Relaxed structures from a DFT study of these cases:
- a Se vacancy with added H near the interface of amorphous HfO2 on monolayer WSe2
- a Se vacancy near the interface of amorphous HfO2 on monolayer WSe2

They can include metastable forms and reference structures, such as a clean host or a free molecule. Learned potentials proposed many of the starting structures, and made any amorphous part.

A periodic cell (H9Hf50O104Se32W16, charge +1), relaxed in r2SCAN+rVV10:
211
Lattice="13.1978 0 0 0 11.4296 0 0 0 20.1295" pbc="T T T"
Se 6.997 3.494 1.544
Se 10.341 3.495 1.548
Se 8.669 6.388 1.534
Se 2.042 0.633 1.615
Se 8.685 0.646 1.583
Se 11.977 0.646 1.587
Se 5.345 0.666 1.637
Se 0.409 3.496 1.573
Se 3.676 3.474 1.6
Se 2.043 6.374 1.585
Se 5.312 6.364 1.559
Se 11.982 6.363 1.56
Se 0.411 9.22 1.585
Se 10.332 9.235 1.571
Se 3.674 9.263 1.61
Se 7.027 9.253 1.592
W 8.676 2.576 3.216
W 11.961 2.552 3.25
W 0.397 5.406 3.241
W 3.673 5.397 3.233
W 7.013 5.414 3.187
W 10.324 5.413 3.201
W 5.34 8.285 3.216
W 8.682 8.277 3.227
W 11.963 8.26 3.244
W 2.035 2.54 3.272
W 5.356 2.592 3.262
W 2.053 8.273 3.265
W 0.406 11.113 3.279
W 3.687 11.131 3.297
W 7.042 11.147 3.279
W 10.338 11.125 3.257
Se 5.347 6.355 4.832
Se 5.327 0.715 4.943
Se 11.976 0.658 4.941
Se 0.389 3.519 4.927
Se 3.674 3.517 4.921
Se 7.044 3.546 4.875
Se 10.315 3.543 4.894
Se 8.665 6.348 4.855
Se 2.032 6.357 4.905
Se 11.946 6.354 4.909
Se 7.007 9.138 4.902
Se 0.4 9.202 4.939
Se 3.712 9.205 4.94
Se 10.321 9.21 4.922
Se 2.034 0.645 4.963
Se 8.816 0.755 4.964
H 7.349 11.224 5.031
H 5.741 6.725 7.074
O 5.456 3.44 7.258
H 2.744 5.623 7.314
H 8.498 6.981 7.352
H 0.368 0.362 7.549
O 3.511 6.08 7.687
O 0.131 10.857 7.686
O 0.936 2.09 7.758
O 10.978 2.497 7.816
O 6.098 6.337 7.884
O 8.399 7.705 7.986
Hf 5.95 1.74 8.124
O 2.83 9.386 8.167
O 4.014 0.97 8.259
O 7.961 1.356 8.437
O 13.103 5.049 8.466
O 1.043 7.68 8.537
Hf 12.686 3.175 8.622
Hf 4.988 4.72 8.724
O 11.937 8.646 8.9
O 6.022 11.143 8.934
O 10.682 6.394 9.021
Hf 2.388 1.898 9.078
O 3.164 3.805 9.123
Hf 2.991 7.532 9.118
Hf 0.646 9.658 9.108
Hf 10.01 8.261 9.306
O 5.003 8.529 9.334
Hf 4.065 10.485 9.275
Hf 9.926 2.021 9.357
Hf 6.829 7.483 9.48
O 8.771 3.75 9.596
Hf 12.739 6.696 9.553
O 5.793 2.914 9.717
O 9.869 11.215 9.71
O 8.108 9.196 9.833
O 2.088 11.401 9.781
Hf 7.807 11.224 9.872
O 0.838 2.928 10.23
O 6.491 5.481 10.168
O 4.071 6.04 10.213
O 11.748 1.343 10.278
O 11.302 3.649 10.319
Hf 9.922 5.189 10.594
O 1.631 6.247 10.597
O 2.26 9.042 10.602
O 8.791 7.03 10.72
O 13.056 10.584 10.921
Hf 7.304 3.334 11.02
Hf 2.359 4.369 10.999
O 8.377 1.454 11.077
O 3.171 2.107 11.109
O 13.12 8.034 11.184
O 10.488 8.979 11.211
O 4.266 10.771 11.344
Hf 11.161 11.106 11.346
O 11.574 6.075 11.391
O 6.385 7.842 11.573
O 7.059 10.498 11.675
Hf 12.636 2.652 11.813
Hf 1.703 11.014 11.824
Hf 5.224 6.066 11.893
O 8.859 4.339 12.114
Hf 1.715 7.748 12.125
Hf 8.443 8.744 12.065
O 6.284 1.914 12.288
Hf 4.38 1.296 12.421
O 0.876 4.241 12.384
O 3.756 4.678 12.389
O 3.814 7.805 12.44
O 6.338 4.45 12.514
Hf 5.264 9.37 12.586
O 11.256 1.239 12.747
O 0.758 1.252 12.657
Hf 11.694 7.66 12.653
O 9.366 10.668 12.869
Hf 7.634 0.523 13.114
O 1.363 9.51 13.155
O 11.784 3.712 13.35
O 2.946 0.172 13.358
O 9.734 8.05 13.5
O 0.439 7.104 13.601
O 5.598 11.298 13.603
O 7.134 8.937 13.695
O 11.901 9.535 13.661
O 8.554 2.249 13.792
Hf 7.846 4.225 13.93
O 3.687 2.48 13.989
Hf 0.039 5.055 14.139
O 7.978 6.227 14.086
O 5.215 6.306 14.057
O 11.441 6.2 14.152
Hf 10.53 2.403 14.254
Hf 4.266 4.362 14.435
Hf 1.871 1.537 14.467
O 2.661 5.599 14.599
O 4.78 9.001 14.612
O 0.693 3.137 14.848
Hf 10.221 10.039 14.78
Hf 0.332 9.414 15.048
O 6.231 3.881 15.071
O 9.605 4.262 15.141
Hf 6.627 7.531 15.07
O 7.702 11.338 15.098
Hf 9.749 6.496 15.152
O 10.206 0.658 15.309
Hf 3.481 7.294 15.264
O 1.215 11.244 15.445
Hf 5.624 10.732 15.538
O 2.038 8.594 15.788
O 10.157 8.353 15.934
O 11.924 10.315 16.027
O 11.506 2.598 16.105
O 13.145 5.195 16.166
O 7.94 6.847 16.429
O 5.184 7.106 16.404
O 2.29 2.078 16.484
O 4.219 3.989 16.537
O 6.067 1.137 16.616
O 6.67 9.34 16.571
O 4.012 11.062 16.802
Hf 8.313 0.778 16.915
O 8.13 2.863 16.869
Hf 0.241 3.225 16.906
O 12.868 8.021 16.851
Hf 11.399 0.579 17.144
Hf 6.195 3.391 17.064
O 10.194 5.844 17.102
O 2.943 6.591 17.091
O 9.609 10.598 17.169
Hf 10.094 3.725 17.26
Hf 1.944 0.147 17.41
O 0.086 1.19 17.607
Hf 1.674 8.012 17.845
Hf 10.819 8.906 17.787
Hf 12.367 6.128 17.917
O 9.965 1.688 17.997
O 6.451 5.135 18.045
Hf 3.214 3.112 18.088
O 11.897 4.101 18.179
Hf 4.739 6.478 18.224
Hf 8.174 6.429 18.304
O 1.386 9.957 18.335
Hf 5.088 0.494 18.394
O 1.422 3.768 18.383
O 7.313 0.054 18.517
Hf 7.097 9.428 18.511
O 8.873 8.366 18.602
O 5.236 2.566 18.659
O 11.744 10.546 18.711
O 3.122 1.12 18.792
O 9.002 4.569 18.934
O 0.799 6.619 18.9
O 6.463 7.499 18.906
O 3.608 8.086 18.943
H 12.693 10.421 18.908
O 11.27 7.415 18.955
H 4.119 8.918 19.149
O 3.631 4.971 19.151
H 2.706 5.286 19.22
O 5.284 10.094 19.173
H 8.44 3.97 19.444

A periodic cell (H9Hf50O104Se32W16, charge -1), relaxed in r2SCAN+rVV10:
211
Lattice="13.1978 0 0 0 11.4296 0 0 0 20.1295" pbc="T T T"
Se 5.386 0.701 1.372
Se 7.018 3.503 1.536
Se 10.389 3.495 1.524
Se 5.349 6.403 1.52
Se 8.709 6.398 1.476
Se 10.398 9.238 1.531
Se 8.704 0.631 1.558
Se 12.034 0.663 1.552
Se 0.468 3.497 1.563
Se 3.746 3.473 1.611
Se 2.09 6.373 1.58
Se 12.03 6.351 1.555
Se 0.45 9.222 1.569
Se 3.698 9.324 1.629
Se 7.084 9.306 1.551
Se 2.116 0.614 1.651
W 7.049 5.479 3.147
W 5.407 2.409 3.228
W 8.726 2.568 3.172
W 12.008 2.557 3.231
W 0.449 5.397 3.236
W 3.751 5.445 3.218
W 10.345 5.413 3.175
W 5.395 8.316 3.176
W 8.761 8.275 3.175
W 12.004 8.26 3.222
W 10.406 11.116 3.213
W 6.905 11.26 3.208
W 2.081 2.55 3.262
W 2.061 8.272 3.251
W 0.407 11.096 3.269
W 3.938 11.249 3.263
Se 8.706 0.658 4.84
Se 7.076 3.54 4.799
Se 5.417 6.417 4.815
Se 8.696 6.376 4.832
Se 7.075 9.273 4.819
Se 2.133 0.622 4.909
Se 11.986 0.67 4.927
Se 0.435 3.513 4.92
Se 3.763 3.509 4.868
Se 10.331 3.527 4.858
Se 11.973 6.349 4.883
Se 2.088 6.361 4.891
Se 0.43 9.196 4.927
Se 10.356 9.221 4.885
Se 3.772 9.263 4.884
Se 5.509 0.728 5.14
H 3.005 5.84 6.926
H 5.896 6.616 7.024
H 3.523 0.781 7.087
O 5.474 3.479 7.257
H 8.464 7.104 7.261
H 0.335 0.356 7.485
O 3.52 6.054 7.722
O 0.119 10.868 7.719
O 0.908 2.087 7.792
O 10.941 2.525 7.831
Hf 6.061 1.737 7.943
O 6.14 6.303 7.914
O 3.884 0.949 7.983
O 8.374 7.751 7.979
O 2.817 9.362 8.165
O 7.981 1.335 8.4
O 13.067 5.049 8.531
O 1.003 7.675 8.533
Hf 12.645 3.175 8.618
Hf 4.996 4.69 8.731
O 11.911 8.673 8.908
O 10.649 6.422 9.02
O 5.891 11.315 9.033
Hf 2.314 1.915 9.134
Hf 2.941 7.488 9.077
Hf 0.637 9.661 9.107
O 3.188 3.753 9.188
Hf 9.983 8.293 9.281
Hf 4.048 10.386 9.34
Hf 9.907 2.022 9.364
O 5.005 8.543 9.361
Hf 6.839 7.465 9.479
O 8.741 3.745 9.594
Hf 12.69 6.716 9.558
O 5.814 2.86 9.653
O 9.835 11.231 9.738
O 8.066 9.228 9.834
O 2.119 11.385 9.761
Hf 7.756 11.25 9.888
O 11.757 1.346 10.247
O 0.833 2.934 10.239
O 6.464 5.455 10.2
O 4.044 6.051 10.211
O 11.269 3.646 10.338
Hf 9.885 5.192 10.582
O 1.609 6.271 10.593
O 2.27 9.041 10.586
O 8.745 7.044 10.686
O 13.068 10.603 10.915
Hf 7.244 3.334 11.005
Hf 2.332 4.426 10.991
O 8.335 1.462 11.057
O 3.156 1.976 11.116
O 13.103 8.045 11.185
O 10.461 8.987 11.2
Hf 11.162 11.111 11.334
O 11.533 6.089 11.383
O 4.225 10.718 11.402
O 6.368 7.836 11.586
O 7.027 10.507 11.691
Hf 12.619 2.659 11.814
Hf 1.72 11.04 11.828
Hf 5.2 6.069 11.902
O 8.815 4.364 12.099
Hf 1.705 7.781 12.13
Hf 8.425 8.752 12.066
O 6.268 1.908 12.305
O 0.855 4.257 12.371
O 3.726 4.676 12.377
Hf 4.378 1.263 12.464
O 6.289 4.437 12.527
O 3.794 7.801 12.471
Hf 5.259 9.351 12.638
O 0.75 1.26 12.652
O 11.235 1.256 12.708
Hf 11.675 7.666 12.658
O 9.344 10.667 12.87
Hf 7.621 0.518 13.145
O 1.347 9.528 13.14
O 11.772 3.72 13.341
O 2.93 0.161 13.4
O 9.715 8.029 13.476
O 0.43 7.113 13.596
O 5.588 11.287 13.649
O 7.137 8.928 13.71
O 11.883 9.533 13.664
O 8.547 2.251 13.769
Hf 7.826 4.224 13.924
O 3.67 2.479 13.984
Hf 0.032 5.063 14.142
O 7.955 6.221 14.103
O 11.434 6.2 14.147
O 5.207 6.304 14.066
Hf 10.517 2.414 14.248
Hf 4.264 4.355 14.437
Hf 1.853 1.536 14.485
O 2.648 5.585 14.591
O 4.782 8.99 14.646
O 0.669 3.136 14.83
Hf 10.195 10.044 14.796
O 6.223 3.861 15.069
O 9.586 4.253 15.12
Hf 6.63 7.537 15.119
Hf 0.314 9.401 15.064
O 7.707 11.355 15.115
Hf 9.736 6.482 15.158
O 10.26 0.654 15.252
Hf 3.477 7.275 15.271
O 1.184 11.243 15.446
Hf 5.609 10.727 15.604
O 2.041 8.588 15.763
O 10.147 8.339 15.921
O 11.912 10.29 16.037
O 11.487 2.61 16.093
O 13.138 5.194 16.155
O 5.179 7.088 16.419
O 2.27 2.086 16.473
O 4.208 3.983 16.519
O 7.948 6.823 16.451
O 6.68 9.337 16.599
O 6.062 1.117 16.665
O 12.875 8.012 16.818
O 3.982 11.072 16.81
O 8.118 2.853 16.855
Hf 0.229 3.219 16.902
Hf 8.286 0.771 16.961
Hf 11.395 0.581 17.118
Hf 6.189 3.406 17.077
O 10.213 5.819 17.073
O 2.935 6.58 17.084
O 9.604 10.601 17.092
Hf 10.078 3.722 17.263
Hf 1.95 0.146 17.413
O 0.07 1.195 17.591
Hf 1.669 8.007 17.838
Hf 10.804 8.904 17.779
Hf 12.365 6.112 17.916
O 9.953 1.671 17.977
O 6.441 5.142 18.041
Hf 3.202 3.129 18.093
O 11.889 4.086 18.167
Hf 4.727 6.484 18.256
O 1.375 9.952 18.297
O 1.407 3.796 18.352
Hf 8.165 6.434 18.352
Hf 5.079 0.515 18.478
O 7.317 0.048 18.56
O 5.213 2.604 18.642
O 8.871 8.376 18.565
Hf 7.077 9.429 18.592
O 11.684 10.565 18.697
O 3.102 1.144 18.781
O 8.995 4.562 18.912
O 0.791 6.622 18.882
O 11.257 7.404 18.916
O 6.461 7.492 18.902
O 3.581 8.085 18.924
H 12.6 10.469 19.011
O 3.624 4.97 19.139
O 5.234 10.06 19.091
H 4.078 8.918 19.162
H 2.713 5.291 19.292
H 8.513 3.998 19.536

A periodic cell (H9Hf50O104Se32W16, charge +1), relaxed in HSE06+D3(BJ):
211
Lattice="13.1978 0 0 0 11.4296 0 0 0 20.1295" pbc="T T T"
Se 6.981 3.527 1.54
Se 8.65 6.413 1.539
Se 2.016 0.67 1.615
Se 5.322 0.702 1.601
Se 8.663 0.677 1.551
Se 11.954 0.679 1.589
Se 0.387 3.526 1.584
Se 3.654 3.504 1.609
Se 10.325 3.523 1.555
Se 2.018 6.394 1.595
Se 5.292 6.391 1.563
Se 11.958 6.386 1.571
Se 0.385 9.252 1.588
Se 3.65 9.291 1.614
Se 7.011 9.277 1.567
Se 10.313 9.263 1.571
W 5.342 2.608 3.236
W 8.653 2.589 3.19
W 11.938 2.58 3.242
W 0.373 5.431 3.239
W 3.661 5.428 3.226
W 6.991 5.444 3.172
W 10.297 5.436 3.195
W 2.023 8.298 3.246
W 5.338 8.319 3.193
W 8.652 8.312 3.204
W 11.938 8.287 3.231
W 7.009 11.177 3.215
W 10.297 11.161 3.229
W 2.015 2.571 3.264
W 0.381 11.146 3.264
W 3.678 11.178 3.265
Se 7.028 3.563 4.834
Se 5.342 6.401 4.808
Se 8.636 6.389 4.826
Se 2.024 0.673 4.926
Se 5.375 0.71 4.895
Se 8.65 0.702 4.869
Se 11.926 0.681 4.904
Se 0.366 3.541 4.907
Se 3.67 3.536 4.887
Se 10.274 3.548 4.865
Se 2.015 6.385 4.879
Se 11.915 6.382 4.886
Se 0.372 9.233 4.905
Se 3.699 9.247 4.87
Se 6.996 9.259 4.851
Se 10.286 9.25 4.88
H 5.811 6.606 7.041
H 2.846 5.673 7.107
H 2.847 9.429 7.092
O 5.433 3.366 7.271
H 8.468 7.002 7.317
H 0.347 0.274 7.594
O 3.519 6.028 7.697
O 0.94 2.031 7.786
O 10.983 2.482 7.828
O 0.117 10.78 7.772
O 6.116 6.268 7.893
O 8.378 7.679 7.997
Hf 5.94 1.674 8.112
O 2.814 9.391 8.055
O 4.012 0.887 8.306
O 7.942 1.296 8.458
O 13.114 5.012 8.47
O 1.045 7.65 8.549
Hf 12.695 3.139 8.615
Hf 5 4.65 8.723
O 11.907 8.584 8.91
O 10.664 6.345 9.012
O 5.998 11.103 9.026
Hf 2.386 1.846 9.097
O 3.181 3.737 9.169
Hf 2.973 7.392 9.165
Hf 0.546 9.583 9.212
Hf 9.91 1.986 9.334
Hf 9.98 8.205 9.317
O 4.942 8.476 9.299
Hf 4.09 10.439 9.373
Hf 12.723 6.642 9.538
Hf 6.812 7.444 9.476
O 8.778 3.708 9.614
O 5.826 2.873 9.708
O 9.858 11.189 9.718
O 2.098 11.349 9.834
O 8.095 9.159 9.85
Hf 7.812 11.193 9.903
O 0.837 2.88 10.239
O 6.483 5.461 10.185
O 4.075 5.978 10.213
O 11.706 1.331 10.293
O 11.327 3.648 10.324
O 2.34 8.98 10.479
Hf 9.93 5.152 10.594
O 1.662 6.219 10.601
O 8.799 7.003 10.725
Hf 7.312 3.29 11.04
Hf 2.365 4.317 11.025
O 13.023 10.592 10.968
O 8.386 1.42 11.095
O 3.154 2.041 11.148
O 13.158 8.05 11.132
O 10.484 8.968 11.217
O 11.584 6.095 11.361
O 4.308 10.731 11.382
Hf 11.115 11.112 11.369
O 6.374 7.822 11.561
O 7.092 10.466 11.716
Hf 12.612 2.644 11.813
Hf 5.235 6.032 11.91
Hf 1.657 11.083 11.865
O 8.854 4.328 12.113
Hf 1.736 7.771 12.113
Hf 8.456 8.715 12.079
O 6.293 1.875 12.3
O 0.869 4.204 12.38
O 3.768 4.65 12.4
Hf 4.391 1.268 12.462
O 6.344 4.418 12.528
O 3.819 7.792 12.453
Hf 11.716 7.66 12.644
Hf 5.296 9.336 12.637
O 0.739 1.257 12.701
O 11.254 1.239 12.757
O 9.388 10.654 12.895
Hf 7.646 0.505 13.146
O 1.377 9.507 13.123
O 11.775 3.704 13.345
O 2.937 0.174 13.376
O 0.474 7.031 13.515
O 9.764 8.044 13.508
O 5.603 11.273 13.634
O 7.153 8.894 13.701
O 11.942 9.49 13.701
O 8.56 2.244 13.794
Hf 7.863 4.223 13.942
O 3.708 2.465 14.01
Hf 0.029 5.031 14.128
O 8.003 6.218 14.114
O 11.459 6.208 14.136
O 5.249 6.299 14.053
Hf 10.531 2.397 14.274
Hf 1.886 1.549 14.505
Hf 4.303 4.347 14.455
O 2.719 5.577 14.627
O 4.818 8.98 14.644
Hf 10.262 10.026 14.801
O 0.688 3.126 14.857
O 6.262 3.885 15.096
O 9.617 4.252 15.139
Hf 6.652 7.52 15.109
Hf 0.354 9.42 15.094
O 7.694 11.344 15.123
Hf 9.774 6.49 15.166
O 10.227 0.648 15.306
Hf 3.513 7.276 15.274
O 1.24 11.248 15.468
Hf 5.631 10.733 15.586
O 2.079 8.589 15.763
O 10.194 8.345 15.954
O 11.945 10.327 16.036
O 11.503 2.595 16.12
O 13.147 5.187 16.147
O 5.21 7.061 16.414
O 2.298 2.084 16.496
O 4.247 3.963 16.546
O 7.979 6.857 16.453
O 6.665 9.342 16.613
O 6.086 1.135 16.657
O 12.943 8.021 16.802
O 4.027 11.084 16.833
Hf 8.311 0.778 16.946
O 8.144 2.858 16.883
Hf 0.242 3.231 16.922
Hf 6.214 3.398 17.092
O 10.219 5.823 17.088
O 2.97 6.604 17.101
Hf 11.405 0.581 17.154
O 9.617 10.606 17.155
Hf 10.105 3.723 17.284
Hf 1.954 0.165 17.438
O 0.09 1.199 17.611
Hf 1.693 8.02 17.837
Hf 10.763 8.92 17.827
Hf 12.387 6.143 17.889
O 9.97 1.681 18.004
Hf 3.227 3.124 18.106
O 6.465 5.145 18.058
O 11.915 4.114 18.172
Hf 8.167 6.434 18.337
Hf 4.745 6.487 18.252
O 1.391 9.96 18.314
Hf 5.099 0.511 18.439
O 1.436 3.781 18.374
O 7.324 0.046 18.546
O 8.863 8.381 18.627
Hf 7.071 9.432 18.573
O 5.245 2.581 18.672
O 11.739 10.546 18.713
O 3.132 1.141 18.805
O 9.013 4.585 18.94
O 0.801 6.64 18.879
O 11.278 7.413 18.92
O 6.468 7.493 18.926
O 3.62 8.097 18.942
H 12.68 10.41 18.913
O 3.64 4.977 19.157
H 2.722 5.287 19.249
H 4.117 8.924 19.17
O 5.269 10.102 19.185
H 8.502 4.006 19.515

A periodic cell (H9Hf50O104Se32W16, charge -1), relaxed in HSE06+D3(BJ):
211
Lattice="13.1978 0 0 0 11.4296 0 0 0 20.1295" pbc="T T T"
Se 5.19 0.622 1.546
Se 8.528 0.602 1.522
Se 6.855 3.44 1.509
Se 10.187 3.438 1.541
Se 5.162 6.307 1.531
Se 8.524 6.334 1.512
Se 11.825 6.299 1.546
Se 6.881 9.198 1.544
Se 10.185 9.176 1.541
Se 1.863 0.594 1.556
Se 11.82 0.608 1.556
Se 0.249 3.448 1.557
Se 3.523 3.425 1.572
Se 1.89 6.304 1.573
Se 0.254 9.162 1.556
Se 3.511 9.18 1.556
W 6.86 5.362 3.133
W 1.884 2.486 3.222
W 5.207 2.516 3.2
W 8.513 2.502 3.176
W 11.806 2.497 3.218
W 0.245 5.348 3.216
W 3.535 5.342 3.2
W 10.164 5.355 3.174
W 1.9 8.214 3.217
W 5.194 8.236 3.156
W 8.523 8.23 3.175
W 11.808 8.204 3.201
W 0.245 11.064 3.223
W 3.528 11.072 3.181
W 6.868 11.102 3.184
W 10.167 11.079 3.184
Se 5.185 0.594 4.82
Se 8.52 0.606 4.839
Se 6.879 3.479 4.809
Se 10.139 3.463 4.846
Se 5.218 6.319 4.78
Se 8.496 6.307 4.801
Se 3.567 9.173 4.847
Se 6.853 9.18 4.816
Se 10.156 9.175 4.846
Se 1.903 0.578 4.871
Se 11.792 0.592 4.873
Se 3.543 3.441 4.859
Se 0.242 3.453 4.877
Se 1.894 6.302 4.859
Se 11.787 6.302 4.861
Se 0.247 9.155 4.871
H 6.841 1.479 6.349
H 5.841 6.712 7.033
H 2.861 5.784 7.148
O 5.378 3.468 7.274
H 8.553 7.071 7.336
H 0.442 0.376 7.526
O 3.56 6.152 7.697
O 0.208 10.878 7.686
O 1.02 2.117 7.767
O 11.045 2.552 7.827
O 6.174 6.37 7.869
Hf 6.05 1.738 8.029
O 8.476 7.751 8.013
O 2.884 9.418 8.206
O 4.085 0.975 8.271
O 13.156 5.076 8.486
O 8.07 1.41 8.591
Hf 12.766 3.196 8.615
O 1.101 7.708 8.559
Hf 5.056 4.738 8.716
O 11.998 8.663 8.93
O 6.104 11.182 8.959
Hf 2.477 1.925 9.076
O 3.224 3.833 9.149
O 10.749 6.412 9.067
Hf 3.05 7.557 9.125
Hf 0.718 9.685 9.102
Hf 9.998 2.053 9.35
Hf 10.076 8.271 9.348
O 5.055 8.555 9.342
Hf 4.14 10.528 9.281
Hf 6.878 7.538 9.474
O 8.863 3.777 9.647
Hf 12.809 6.715 9.577
O 5.949 3.051 9.686
O 9.938 11.247 9.735
O 2.167 11.428 9.81
O 8.19 9.227 9.88
Hf 7.875 11.266 9.914
O 11.849 1.362 10.235
O 0.917 2.958 10.228
O 6.539 5.622 10.179
O 4.092 6.053 10.238
O 11.384 3.669 10.337
Hf 9.996 5.208 10.639
O 1.664 6.259 10.62
O 2.302 9.059 10.635
O 8.89 7.065 10.772
O 13.115 10.595 10.914
Hf 7.385 3.3 11.034
Hf 2.438 4.392 10.998
O 3.256 2.142 11.112
O 8.451 1.449 11.176
O 13.172 8.046 11.216
O 10.561 9.017 11.253
Hf 11.233 11.15 11.322
O 11.652 6.085 11.424
O 4.344 10.788 11.353
O 6.444 7.893 11.592
O 7.119 10.518 11.717
Hf 12.706 2.67 11.79
Hf 1.748 10.989 11.837
Hf 5.297 6.095 11.884
Hf 1.77 7.753 12.141
Hf 8.512 8.784 12.092
O 8.937 4.354 12.155
O 6.327 1.917 12.309
Hf 4.424 1.306 12.433
O 0.946 4.231 12.392
O 3.846 4.686 12.388
O 6.425 4.474 12.49
O 3.873 7.829 12.482
O 0.801 1.241 12.649
Hf 5.339 9.399 12.606
O 11.296 1.29 12.678
Hf 11.758 7.67 12.677
O 9.41 10.669 12.919
Hf 7.685 0.54 13.154
O 1.42 9.494 13.175
O 11.823 3.724 13.323
O 2.987 0.182 13.354
O 0.488 7.076 13.591
O 9.803 8.089 13.556
O 5.637 11.313 13.632
O 7.215 8.961 13.726
O 11.998 9.506 13.734
O 8.607 2.269 13.835
Hf 7.889 4.244 13.936
O 3.711 2.489 13.995
Hf 0.064 5.041 14.111
O 8.032 6.241 14.131
O 5.297 6.318 14.059
Hf 10.586 2.407 14.23
O 11.476 6.211 14.17
Hf 4.304 4.376 14.421
Hf 1.893 1.536 14.459
O 2.737 5.628 14.569
O 4.88 9.017 14.627
O 0.69 3.108 14.832
Hf 10.319 9.991 14.791
O 6.259 3.873 15.065
Hf 6.678 7.56 15.086
Hf 0.406 9.364 15.116
O 7.691 0.018 15.159
O 10.447 0.602 15.171
O 9.638 4.277 15.165
Hf 9.793 6.502 15.188
Hf 3.564 7.322 15.228
O 1.23 11.263 15.448
Hf 5.645 10.771 15.576
O 2.223 8.691 15.768
O 10.219 8.332 16.012
O 11.502 2.611 16.108
O 13.181 5.156 16.124
O 11.977 10.215 16.149
O 5.232 7.124 16.404
O 2.292 2.093 16.481
O 4.234 4.002 16.535
O 7.975 6.9 16.466
O 13.15 7.888 16.648
O 6.668 9.396 16.634
O 6.065 1.168 16.695
O 4.028 11.116 16.817
O 8.123 2.883 16.906
Hf 0.24 3.222 16.897
Hf 8.259 0.804 17.015
O 2.989 6.583 17.036
Hf 11.411 0.582 17.077
Hf 6.184 3.389 17.059
O 10.195 5.849 17.13
O 9.579 10.661 17.053
Hf 10.108 3.742 17.269
Hf 1.936 0.157 17.404
O 0.079 1.187 17.589
Hf 12.427 6.184 17.816
Hf 1.739 8.005 17.797
Hf 10.624 8.996 17.884
O 9.966 1.678 17.955
O 6.462 5.139 18.029
Hf 3.201 3.127 18.086
O 11.918 4.147 18.135
Hf 4.729 6.45 18.202
Hf 8.134 6.418 18.333
O 1.397 9.943 18.274
O 1.409 3.757 18.38
Hf 5.053 0.526 18.454
O 7.284 0.04 18.594
Hf 6.983 9.418 18.601
O 5.208 2.599 18.664
O 8.812 8.403 18.677
O 3.098 1.142 18.795
O 0.826 6.624 18.842
O 11.385 7.525 18.845
O 11.6 10.63 18.756
O 8.999 4.582 18.938
O 6.433 7.47 18.922
O 3.635 8.054 18.919
H 12.519 10.483 19.017
O 3.6 4.976 19.137
H 4.119 8.889 19.15
H 2.685 5.294 19.235
O 5.192 10.095 19.174
H 8.488 3.993 19.501
